Relaxed structures: Fd-3m Si(111) on I4/mmm Bi2O2Se(101)

4 cells of Si(111) on 2 of Bi2O2Se(101), with [10-1] along [010]; the film is strained by +1.1% and −3.6% in the plane and +0.7% along its normal. The learned potential PET-MAD placed the film on the substrate, for up to three pairs of terminations. DFT then relaxed up to 6 Å on each side of the interface, with the rest of the substrate held and the rest of the film rigid, and the same atoms of each slab alone.

The strained slab of Fd-3m Si(111) alone (H4Si64), relaxed in r2SCAN+rVV10:
68
Lattice="3.8845 0 0 0 12.8263 0 0 0 38.4" pbc="T T F"
Si 3.153 2.883 7.115
Si 1.212 6.089 7.114
Si 3.154 9.296 7.114
Si 1.211 12.502 7.113
Si 1.211 1.852 7.754
Si 3.154 5.059 7.755
Si 1.211 8.265 7.754
Si 3.154 11.473 7.754
Si 1.217 1.901 10.126
Si 3.159 5.107 10.127
Si 1.217 8.314 10.127
Si 3.159 11.521 10.126
Si 3.159 0.865 10.92
Si 1.217 4.072 10.92
Si 3.159 7.278 10.92
Si 1.217 10.485 10.92
Si 3.162 0.869 13.281
Si 1.22 4.075 13.281
Si 3.162 7.282 13.281
Si 1.22 10.489 13.281
Si 3.163 3.036 14.085
Si 1.221 6.243 14.085
Si 3.163 9.45 14.085
Si 1.221 12.656 14.085
Si 3.162 3.007 16.438
Si 1.22 6.213 16.438
Si 3.162 9.42 16.438
Si 1.22 12.626 16.438
Si 1.221 1.968 17.243
Si 3.163 5.174 17.243
Si 1.221 8.381 17.243
Si 3.163 11.587 17.243
Si 1.22 1.938 19.596
Si 3.162 5.144 19.596
Si 1.22 8.351 19.596
Si 3.162 11.557 19.596
Si 3.163 0.899 20.401
Si 1.221 4.105 20.401
Si 3.163 7.312 20.401
Si 1.221 10.518 20.401
Si 3.162 0.869 22.753
Si 1.22 4.075 22.753
Si 3.162 7.282 22.753
Si 1.22 10.489 22.753
Si 3.163 3.036 23.558
Si 1.221 6.243 23.558
Si 3.163 9.45 23.558
Si 1.221 12.656 23.558
Si 3.162 3.043 25.903
Si 1.22 6.25 25.903
Si 3.162 9.456 25.903
Si 1.22 12.663 25.903
Si 1.221 2.009 26.704
Si 3.163 5.215 26.704
Si 1.221 8.422 26.704
Si 3.163 11.629 26.704
Si 1.212 2.005 29.051
Si 3.155 5.212 29.051
Si 1.212 8.418 29.051
Si 3.155 11.625 29.051
Si 3.155 0.972 29.826
Si 1.213 4.178 29.826
Si 3.155 7.385 29.826
Si 1.213 10.592 29.826
H 3.155 0.981 31.32
H 1.213 4.188 31.32
H 3.155 7.394 31.32
H 1.213 10.601 31.32
